Relaxed structures from a DFT study of the gas-phase ligand exchange MoH2Cp2 + BCl3 → MoHCp2Cl + BHCl2

They can include metastable forms and fragments. Learned potentials proposed many of the starting structures.

The products' complex (1 B, 10 C, 3 Cl, 12 H and 1 Mo atoms, singlet), relaxed in ωB97X-D3(BJ):
27
pbc="F F F"
Mo -0.481 0.052 0.034
C 0.981 1.168 -1.316
H 2.049 0.96 -1.34
C 0.347 2.164 -0.521
H 0.858 2.782 0.214
C -1.045 2.16 -0.773
H -1.78 2.813 -0.307
C -1.312 1.15 -1.742
H -2.285 0.916 -2.17
C -0.053 0.556 -2.092
H 0.103 -0.205 -2.854
C -1.479 -1.598 1.238
H -2.036 -1.398 2.15
C -0.11 -1.992 1.166
H 0.583 -2.05 2.003
C 0.248 -2.162 -0.18
H 1.241 -2.413 -0.545
C -0.926 -1.911 -0.967
H -0.998 -2.017 -2.047
C -2.004 -1.57 -0.097
H -3.039 -1.385 -0.377
H -1.697 0.744 0.918
H 2.982 0.61 3.184
Cl 3.304 2.135 1.164
B 2.695 0.636 2.024
Cl 0.708 0.754 2.102
Cl 3.146 -0.9 1.133

The reactants' complex (1 B, 10 C, 3 Cl, 12 H and 1 Mo atoms, singlet), relaxed in ωB97X-D3(BJ):
27
pbc="F F F"
Mo -0.262 0.139 -0.039
C -2.228 -0.929 -0.142
H -3.141 -0.458 -0.501
C -1.808 -1.016 1.221
H -2.324 -0.597 2.083
C -0.6 -1.76 1.263
H -0.007 -1.94 2.159
C -0.24 -2.143 -0.052
H 0.642 -2.717 -0.326
C -1.258 -1.639 -0.926
H -1.303 -1.79 -2.003
C 1.501 0.942 -1.211
H 2.514 0.586 -1.034
C 0.57 0.442 -2.152
H 0.733 -0.402 -2.821
C -0.636 1.21 -2.06
H -1.544 1.047 -2.641
C -0.455 2.203 -1.073
H -1.186 2.95 -0.769
C 0.846 2.023 -0.519
H 1.284 2.609 0.286
H -1.053 1.153 1.008
H 0.871 0.313 1.341
Cl 1.312 -0.258 3.691
B 1.966 0.007 2.007
Cl 2.792 -1.468 1.319
Cl 3.016 1.492 1.893
